Relaxed surfaces of Y2MoO6 (C2/c)

Miller indices refer to the conventional cell with roughly a = 16.4 Å, b = 11.0 Å, c = 5.4 Å, beta = 108.5°. A slab's termination, or an adsorbate's site, needn't be the most stable one. Unless it was free, the lattice is the bulk crystal's, which may come from another functional.

A (42-1) slab with H added as an adsorbate (1 H, 12 Mo, 72 O and 24 Y atoms, net moment 1 μB), relaxed in r2SCAN with the first 72 atoms held:
109
Lattice="9.9232 0 0 -3.1502 15.0468 0 0 0 25.1594" pbc="T T F"
O 6.807 1.954 6.438
O 2.27 6.888 6.775
O 4.782 4.949 7.209
O -1.345 13.802 7.31
O 7.584 4.695 7.435
O 0.047 9.952 7.477
O 5.589 11.401 7.485
O 8.356 0.032 7.724
O 1.103 2.505 7.739
O 6.613 7.346 7.676
O 2.834 9.625 7.836
O 2.207 12.204 7.826
Mo 6.933 1.402 8.026
Mo 6.179 5.582 8.016
Y -2.161 11.943 8.128
Y 0.658 13.99 8.226
O 2.767 14.873 8.207
Y 0.569 0.36 8.301
Y 3.23 2.862 8.312
Mo 1.478 10.622 8.344
Y -0.3 3.946 8.403
Y -1.199 8.183 8.37
Y 5.192 9.483 8.358
Y 4.485 13.107 8.403
Mo 2.412 6.734 8.456
O 2.045 4.964 8.673
O 5.556 2.424 8.848
O 7.417 9.774 8.806
O 2.851 0.753 8.941
O 4.083 7.364 8.854
O 8.317 2.309 8.973
O 0.939 7.673 9
O -0.065 12.136 9.123
O 6.557 13.25 9.281
O 8.537 6.098 9.458
O 5.829 5.289 9.762
O 4.152 11.051 9.852
O 1.416 10.25 10.116
O 3.266 3.032 10.381
O 0.333 0.581 10.514
O -0.015 4.095 10.547
O -1.068 8.567 10.614
O 5.839 8.905 10.553
O 1.427 14.133 10.602
O 4.146 13.759 10.723
O 2.54 6.612 10.869
O -2.033 11.315 10.935
O 6.905 1.291 11.107
Y 5.424 3.19 11.132
Mo 7.449 9.598 11.056
Y 2.573 0.88 11.172
Mo 8.486 5.623 11.196
Y 4.691 6.814 11.244
Y 0.226 12.126 11.299
Y 1.221 8.29 11.361
Y 6.679 13.602 11.416
Y 9.097 2.179 11.527
Y 2.025 4.489 11.488
Mo 2.885 14.793 11.463
O 7.616 4.078 11.553
Mo 3.922 10.818 11.604
O 3.48 9.101 11.725
O -1.093 13.804 11.79
O 7.225 6.657 11.937
O 2.516 11.849 12.046
O 4.613 1.274 12.112
O 4.265 4.788 12.146
O 0.02 6.283 12.057
O 5.531 11.511 12.107
O 1.332 2.337 12.278
O 0.031 10.166 12.544
O 7.218 9.366 12.808
O 8.703 0.106 12.893
O 2.799 14.351 13.257
O 4.829 7.103 13.413
O 1.499 8.27 13.54
O 0.478 12.716 13.675
O 6.151 3.261 13.81
O 1.738 4.594 13.751
O -2.641 13.063 13.816
O 8.995 2.852 13.891
O 3.954 10.661 13.913
O 2.609 0.407 13.993
Y 4.899 1.389 14.233
Y 6.876 7.434 14.205
Mo -0.967 13.679 14.204
Mo -0.047 9.787 14.307
Y 6.178 10.946 14.253
Y 2.643 12.263 14.259
Y 1.442 2.441 14.358
Y 3.974 5.017 14.356
O 8.447 5.517 14.363
Y 0.769 6.439 14.406
Y 3.596 8.489 14.489
Mo 7.689 3.878 14.619
Mo 5.199 14.892 14.637
O -0.778 8.18 14.827
O -1.402 10.773 14.834
O 3.521 2.856 14.934
O 4.742 13.16 15.009
O 6.983 0.828 15.185
O 5.768 9.026 15.161
O 1.376 10.454 15.171
O 2.748 6.624 15.329
O 9.777 0.459 15.425
O 6.021 5.529 15.382
O -0.835 13.539 15.888
O 7.753 3.531 16.276
H 6.174 5.419 16.325

A (42-1) slab with H added as an adsorbate (1 H, 12 Mo, 72 O and 24 Y atoms, net moment 1 μB), relaxed in r2SCAN with the first 72 atoms held:
109
Lattice="9.9232 0 0 -3.1502 15.0468 0 0 0 25.1594" pbc="T T F"
O 6.807 1.954 6.438
O 2.27 6.888 6.775
O 4.782 4.949 7.209
O -1.345 13.802 7.31
O 7.584 4.695 7.435
O 0.047 9.952 7.477
O 5.589 11.401 7.485
O 8.356 0.032 7.724
O 1.103 2.505 7.739
O 6.613 7.346 7.676
O 2.834 9.625 7.836
O 2.207 12.204 7.826
Mo 6.933 1.402 8.026
Mo 6.179 5.582 8.016
Y -2.161 11.943 8.128
Y 0.658 13.99 8.226
O 2.767 14.873 8.207
Y 0.569 0.36 8.301
Y 3.23 2.862 8.312
Mo 1.478 10.622 8.344
Y -0.3 3.946 8.403
Y -1.199 8.183 8.37
Y 5.192 9.483 8.358
Y 4.485 13.107 8.403
Mo 2.412 6.734 8.456
O 2.045 4.964 8.673
O 5.556 2.424 8.848
O 7.417 9.774 8.806
O 2.851 0.753 8.941
O 4.083 7.364 8.854
O 8.317 2.309 8.973
O 0.939 7.673 9
O -0.065 12.136 9.123
O 6.557 13.25 9.281
O 8.537 6.098 9.458
O 5.829 5.289 9.762
O 4.152 11.051 9.852
O 1.416 10.25 10.116
O 3.266 3.032 10.381
O 0.333 0.581 10.514
O -0.015 4.095 10.547
O -1.068 8.567 10.614
O 5.839 8.905 10.553
O 1.427 14.133 10.602
O 4.146 13.759 10.723
O 2.54 6.612 10.869
O -2.033 11.315 10.935
O 6.905 1.291 11.107
Y 5.424 3.19 11.132
Mo 7.449 9.598 11.056
Y 2.573 0.88 11.172
Mo 8.486 5.623 11.196
Y 4.691 6.814 11.244
Y 0.226 12.126 11.299
Y 1.221 8.29 11.361
Y 6.679 13.602 11.416
Y 9.097 2.179 11.527
Y 2.025 4.489 11.488
Mo 2.885 14.793 11.463
O 7.616 4.078 11.553
Mo 3.922 10.818 11.604
O 3.48 9.101 11.725
O -1.093 13.804 11.79
O 7.225 6.657 11.937
O 2.516 11.849 12.046
O 4.613 1.274 12.112
O 4.265 4.788 12.146
O 0.02 6.283 12.057
O 5.531 11.511 12.107
O 1.332 2.337 12.278
O 0.031 10.166 12.544
O 7.218 9.366 12.808
O 8.699 0.135 12.905
O 2.798 14.346 13.258
O 4.812 7.129 13.411
O 1.502 8.286 13.544
H -0.397 3.914 13.587
O 0.482 12.71 13.673
O 6.278 3.1 13.77
O 9.087 3.088 13.847
O 1.705 4.599 13.758
O -2.65 13.092 13.813
O 3.954 10.663 13.905
O 2.635 0.395 13.995
Y 4.938 1.357 14.227
Y 6.879 7.448 14.201
Mo -0.962 13.673 14.203
Mo -0.047 9.816 14.31
Y 6.171 10.966 14.26
Y 2.654 12.269 14.261
Y 1.473 2.396 14.373
Y 3.933 5.043 14.352
O 8.531 5.55 14.447
Y 0.767 6.473 14.437
Y 3.595 8.509 14.495
Mo 5.246 14.863 14.648
Mo 7.364 4.153 14.821
O -0.779 8.218 14.836
O -1.403 10.812 14.822
O 3.558 2.863 14.893
O 4.796 13.114 14.997
O 7.014 0.733 15.229
O 6.071 5.413 15.178
O 5.773 9.034 15.16
O 1.38 10.474 15.175
O 2.752 6.638 15.344
O -0.099 0.501 15.395
O -0.837 13.533 15.887
O 7.68 3.441 16.316

A (42-1) slab (12 Mo, 72 O and 24 Y atoms), relaxed in r2SCAN with the first 72 atoms held:
108
Lattice="9.9232 0 0 -3.1502 15.0468 0 0 0 25.1594" pbc="T T F"
O 6.807 1.954 6.438
O 2.27 6.888 6.775
O 4.782 4.949 7.209
O -1.345 13.802 7.31
O 7.584 4.695 7.435
O 0.047 9.952 7.477
O 5.589 11.401 7.485
O 8.356 0.032 7.724
O 1.103 2.505 7.739
O 6.613 7.346 7.676
O 2.834 9.625 7.836
O 2.207 12.204 7.826
Mo 6.933 1.402 8.026
Mo 6.179 5.582 8.016
Y -2.161 11.943 8.128
Y 0.658 13.99 8.226
O 2.767 14.873 8.207
Y 0.569 0.36 8.301
Y 3.23 2.862 8.312
Mo 1.478 10.622 8.344
Y -0.3 3.946 8.403
Y -1.199 8.183 8.37
Y 5.192 9.483 8.358
Y 4.485 13.107 8.403
Mo 2.412 6.734 8.456
O 2.045 4.964 8.673
O 5.556 2.424 8.848
O 7.417 9.774 8.806
O 2.851 0.753 8.941
O 4.083 7.364 8.854
O 8.317 2.309 8.973
O 0.939 7.673 9
O -0.065 12.136 9.123
O 6.557 13.25 9.281
O 8.537 6.098 9.458
O 5.829 5.289 9.762
O 4.152 11.051 9.852
O 1.416 10.25 10.116
O 3.266 3.032 10.381
O 0.333 0.581 10.514
O -0.015 4.095 10.547
O -1.068 8.567 10.614
O 5.839 8.905 10.553
O 1.427 14.133 10.602
O 4.146 13.759 10.723
O 2.54 6.612 10.869
O -2.033 11.315 10.935
O 6.905 1.291 11.107
Y 5.424 3.19 11.132
Mo 7.449 9.598 11.056
Y 2.573 0.88 11.172
Mo 8.486 5.623 11.196
Y 4.691 6.814 11.244
Y 0.226 12.126 11.299
Y 1.221 8.29 11.361
Y 6.679 13.602 11.416
Y 9.097 2.179 11.527
Y 2.025 4.489 11.488
Mo 2.885 14.793 11.463
O 7.616 4.078 11.553
Mo 3.922 10.818 11.604
O 3.48 9.101 11.725
O -1.093 13.804 11.79
O 7.225 6.657 11.937
O 2.516 11.849 12.046
O 4.613 1.274 12.112
O 4.265 4.788 12.146
O 0.02 6.283 12.057
O 5.531 11.511 12.107
O 1.332 2.337 12.278
O 0.031 10.166 12.544
O 7.218 9.366 12.808
O 8.691 0.081 12.897
O 2.831 14.318 13.201
O 4.813 7.167 13.378
O 1.512 8.28 13.536
O 6.201 3.06 13.687
O 1.746 4.615 13.719
O 0.507 12.742 13.659
O 8.965 2.946 13.812
O -2.637 13.053 13.806
O 3.953 10.642 13.854
O 2.554 0.405 13.986
Mo -0.965 13.681 14.204
Y 4.897 1.423 14.256
Y 1.367 2.506 14.347
Y 6.885 7.31 14.256
Mo -0.031 9.794 14.316
Y 6.178 10.935 14.302
Y 2.645 12.233 14.29
Y 4.028 5.008 14.359
Y 0.788 6.426 14.433
O 8.602 5.545 14.452
Y 3.608 8.474 14.532
Mo 7.587 3.967 14.632
Mo 5.192 14.833 14.644
O -0.759 8.213 14.835
O -1.387 10.792 14.823
O 3.494 2.863 14.921
O 6.164 5.338 14.933
O 4.757 13.07 14.984
O 6.939 0.676 15.224
O 5.781 9.016 15.175
O 1.4 10.464 15.182
O 2.791 6.613 15.35
O 9.74 0.42 15.451
O -0.821 13.528 15.885
O 7.713 3.416 16.221

A (42-1) slab with H added as an adsorbate (1 H, 12 Mo, 72 O and 24 Y atoms, net moment 1 μB), relaxed in HSE06+D4 with the first 72 atoms held:
109
Lattice="9.9232 0 0 -3.1502 15.0468 0 0 0 25.1594" pbc="T T F"
O 6.807 1.954 6.438
O 2.27 6.888 6.775
O 4.782 4.949 7.209
O -1.345 13.802 7.31
O 7.584 4.695 7.435
O 0.047 9.952 7.477
O 5.589 11.401 7.485
O 8.356 0.032 7.724
O 1.103 2.505 7.739
O 6.613 7.346 7.676
O 2.834 9.625 7.836
O 2.207 12.204 7.826
Mo 6.933 1.402 8.026
Mo 6.179 5.582 8.016
Y -2.161 11.943 8.128
Y 0.658 13.99 8.226
O 2.767 14.873 8.207
Y 0.569 0.36 8.301
Y 3.23 2.862 8.312
Mo 1.478 10.622 8.344
Y -0.3 3.946 8.403
Y -1.199 8.183 8.37
Y 5.192 9.483 8.358
Y 4.485 13.107 8.403
Mo 2.412 6.734 8.456
O 2.045 4.964 8.673
O 5.556 2.424 8.848
O 7.417 9.774 8.806
O 2.851 0.753 8.941
O 4.083 7.364 8.854
O 8.317 2.309 8.973
O 0.939 7.673 9
O -0.065 12.136 9.123
O 6.557 13.25 9.281
O 8.537 6.098 9.458
O 5.829 5.289 9.762
O 4.152 11.051 9.852
O 1.416 10.25 10.116
O 3.266 3.032 10.381
O 0.333 0.581 10.514
O -0.015 4.095 10.547
O -1.068 8.567 10.614
O 5.839 8.905 10.553
O 1.427 14.133 10.602
O 4.146 13.759 10.723
O 2.54 6.612 10.869
O -2.033 11.315 10.935
O 6.905 1.291 11.107
Y 5.424 3.19 11.132
Mo 7.449 9.598 11.056
Y 2.573 0.88 11.172
Mo 8.486 5.623 11.196
Y 4.691 6.814 11.244
Y 0.226 12.126 11.299
Y 1.221 8.29 11.361
Y 6.679 13.602 11.416
Y 9.097 2.179 11.527
Y 2.025 4.489 11.488
Mo 2.885 14.793 11.463
O 7.616 4.078 11.553
Mo 3.922 10.818 11.604
O 3.48 9.101 11.725
O -1.093 13.804 11.79
O 7.225 6.657 11.937
O 2.516 11.849 12.046
O 4.613 1.274 12.112
O 4.265 4.788 12.146
O 0.02 6.283 12.057
O 5.531 11.511 12.107
O 1.332 2.337 12.278
O 0.031 10.166 12.544
O 7.218 9.366 12.808
O 8.692 0.096 12.877
O 2.839 14.329 13.173
O 4.83 7.133 13.38
O 1.5 8.251 13.497
O 0.539 12.708 13.578
O 1.743 4.609 13.718
O -2.684 13.003 13.741
O 6.169 3.246 13.776
O 3.926 10.662 13.814
O 9.003 2.837 13.86
O 2.684 0.488 13.963
Y 4.797 1.361 14.241
Y 6.841 7.453 14.236
Mo -0.985 13.668 14.21
Y 1.491 2.394 14.337
Y 3.958 5.035 14.34
O 8.422 5.499 14.3
Mo -0.061 9.794 14.291
Y 6.133 11.04 14.26
Y 2.541 12.24 14.251
Y 0.771 6.434 14.382
Y 3.582 8.504 14.456
Mo 7.695 3.855 14.554
Mo 5.169 14.837 14.599
O -0.788 8.185 14.76
O -1.391 10.765 14.83
O 3.536 2.915 14.924
O 4.695 13.108 14.951
O 6.947 0.749 15.121
O 5.734 9.065 15.124
O 1.378 10.391 15.154
O 2.739 6.647 15.291
O 9.707 0.378 15.426
O 5.989 5.579 15.361
O -0.618 13.633 15.86
O 7.729 3.532 16.202
H 6.157 5.407 16.289

A (42-1) slab (12 Mo, 72 O and 24 Y atoms), relaxed in HSE06+D4 with the first 72 atoms held:
108
Lattice="9.9232 0 0 -3.1502 15.0468 0 0 0 25.1594" pbc="T T F"
O 6.807 1.954 6.438
O 2.27 6.888 6.775
O 4.782 4.949 7.209
O -1.345 13.802 7.31
O 7.584 4.695 7.435
O 0.047 9.952 7.477
O 5.589 11.401 7.485
O 8.356 0.032 7.724
O 1.103 2.505 7.739
O 6.613 7.346 7.676
O 2.834 9.625 7.836
O 2.207 12.204 7.826
Mo 6.933 1.402 8.026
Mo 6.179 5.582 8.016
Y -2.161 11.943 8.128
Y 0.658 13.99 8.226
O 2.767 14.873 8.207
Y 0.569 0.36 8.301
Y 3.23 2.862 8.312
Mo 1.478 10.622 8.344
Y -0.3 3.946 8.403
Y -1.199 8.183 8.37
Y 5.192 9.483 8.358
Y 4.485 13.107 8.403
Mo 2.412 6.734 8.456
O 2.045 4.964 8.673
O 5.556 2.424 8.848
O 7.417 9.774 8.806
O 2.851 0.753 8.941
O 4.083 7.364 8.854
O 8.317 2.309 8.973
O 0.939 7.673 9
O -0.065 12.136 9.123
O 6.557 13.25 9.281
O 8.537 6.098 9.458
O 5.829 5.289 9.762
O 4.152 11.051 9.852
O 1.416 10.25 10.116
O 3.266 3.032 10.381
O 0.333 0.581 10.514
O -0.015 4.095 10.547
O -1.068 8.567 10.614
O 5.839 8.905 10.553
O 1.427 14.133 10.602
O 4.146 13.759 10.723
O 2.54 6.612 10.869
O -2.033 11.315 10.935
O 6.905 1.291 11.107
Y 5.424 3.19 11.132
Mo 7.449 9.598 11.056
Y 2.573 0.88 11.172
Mo 8.486 5.623 11.196
Y 4.691 6.814 11.244
Y 0.226 12.126 11.299
Y 1.221 8.29 11.361
Y 6.679 13.602 11.416
Y 9.097 2.179 11.527
Y 2.025 4.489 11.488
Mo 2.885 14.793 11.463
O 7.616 4.078 11.553
Mo 3.922 10.818 11.604
O 3.48 9.101 11.725
O -1.093 13.804 11.79
O 7.225 6.657 11.937
O 2.516 11.849 12.046
O 4.613 1.274 12.112
O 4.265 4.788 12.146
O 0.02 6.283 12.057
O 5.531 11.511 12.107
O 1.332 2.337 12.278
O 0.031 10.166 12.544
O 7.218 9.366 12.808
O 8.694 0.072 12.907
O 2.833 14.312 13.172
O 4.818 7.162 13.356
O 1.505 8.28 13.514
O 0.51 12.76 13.627
O 6.223 3.054 13.668
O 1.749 4.623 13.699
O 8.971 2.956 13.794
O 3.951 10.64 13.815
O -2.614 13.026 13.776
O 2.522 0.405 13.965
Y 4.898 1.445 14.237
Y 6.877 7.303 14.233
Mo -0.966 13.686 14.155
Y 1.381 2.535 14.321
Y 4.03 5.024 14.334
Mo -0.034 9.783 14.296
Y 6.175 10.922 14.272
Y 2.63 12.219 14.259
O 8.6 5.537 14.42
Y 0.786 6.43 14.399
Y 3.607 8.472 14.479
Mo 7.594 3.97 14.592
Mo 5.146 14.818 14.629
O -0.749 8.204 14.8
O -1.38 10.758 14.804
O 3.499 2.879 14.884
O 6.171 5.332 14.879
O 4.723 13.063 14.942
O 5.764 9.012 15.132
O 1.388 10.46 15.143
O 6.898 0.657 15.197
O 2.789 6.625 15.298
O 9.66 0.361 15.475
O -0.823 13.525 15.82
O 7.712 3.433 16.169

A (42-1) slab with H added as an adsorbate (1 H, 12 Mo, 72 O and 24 Y atoms, net moment 1 μB), relaxed in HSE06+D4 with the first 72 atoms held:
109
Lattice="9.9232 0 0 -3.1502 15.0468 0 0 0 25.1594" pbc="T T F"
O 6.807 1.954 6.438
O 2.27 6.888 6.775
O 4.782 4.949 7.209
O -1.345 13.802 7.31
O 7.584 4.695 7.435
O 0.047 9.952 7.477
O 5.589 11.401 7.485
O 8.356 0.032 7.724
O 1.103 2.505 7.739
O 6.613 7.346 7.676
O 2.834 9.625 7.836
O 2.207 12.204 7.826
Mo 6.933 1.402 8.026
Mo 6.179 5.582 8.016
Y -2.161 11.943 8.128
Y 0.658 13.99 8.226
O 2.767 14.873 8.207
Y 0.569 0.36 8.301
Y 3.23 2.862 8.312
Mo 1.478 10.622 8.344
Y -0.3 3.946 8.403
Y -1.199 8.183 8.37
Y 5.192 9.483 8.358
Y 4.485 13.107 8.403
Mo 2.412 6.734 8.456
O 2.045 4.964 8.673
O 5.556 2.424 8.848
O 7.417 9.774 8.806
O 2.851 0.753 8.941
O 4.083 7.364 8.854
O 8.317 2.309 8.973
O 0.939 7.673 9
O -0.065 12.136 9.123
O 6.557 13.25 9.281
O 8.537 6.098 9.458
O 5.829 5.289 9.762
O 4.152 11.051 9.852
O 1.416 10.25 10.116
O 3.266 3.032 10.381
O 0.333 0.581 10.514
O -0.015 4.095 10.547
O -1.068 8.567 10.614
O 5.839 8.905 10.553
O 1.427 14.133 10.602
O 4.146 13.759 10.723
O 2.54 6.612 10.869
O -2.033 11.315 10.935
O 6.905 1.291 11.107
Y 5.424 3.19 11.132
Mo 7.449 9.598 11.056
Y 2.573 0.88 11.172
Mo 8.486 5.623 11.196
Y 4.691 6.814 11.244
Y 0.226 12.126 11.299
Y 1.221 8.29 11.361
Y 6.679 13.602 11.416
Y 9.097 2.179 11.527
Y 2.025 4.489 11.488
Mo 2.885 14.793 11.463
O 7.616 4.078 11.553
Mo 3.922 10.818 11.604
O 3.48 9.101 11.725
O -1.093 13.804 11.79
O 7.225 6.657 11.937
O 2.516 11.849 12.046
O 4.613 1.274 12.112
O 4.265 4.788 12.146
O 0.02 6.283 12.057
O 5.531 11.511 12.107
O 1.332 2.337 12.278
O 0.031 10.166 12.544
O 7.218 9.366 12.808
O 8.704 0.117 12.882
O 2.813 14.366 13.198
O 4.854 7.08 13.387
O 1.465 8.269 13.52
O 0.465 12.746 13.648
O 1.731 4.603 13.731
O 6.169 3.252 13.777
O -2.624 13.068 13.794
O 8.996 2.856 13.858
O 2.594 0.427 13.965
O 3.942 10.671 13.967
Y 4.884 1.423 14.223
Y 6.863 7.438 14.217
Y 6.138 10.965 14.212
Y 2.612 12.241 14.2
Mo -0.972 13.702 14.162
Y 1.45 2.466 14.335
Y 3.969 5.046 14.331
O 8.441 5.498 14.317
Mo -0.071 9.776 14.287
Y 0.772 6.451 14.394
Y 3.595 8.506 14.366
Mo 7.695 3.874 14.576
Mo 5.175 14.91 14.609
O -0.79 8.165 14.797
O -1.418 10.745 14.799
O 3.522 2.88 14.903
O 4.726 13.197 14.955
O 6.95 0.829 15.133
O 5.758 9.022 15.1
O 1.326 10.455 15.137
O 2.754 6.647 15.262
O 9.725 0.458 15.419
O 6.026 5.517 15.352
O -0.84 13.565 15.831
O 7.764 3.532 16.218
H 6.16 5.411 16.295
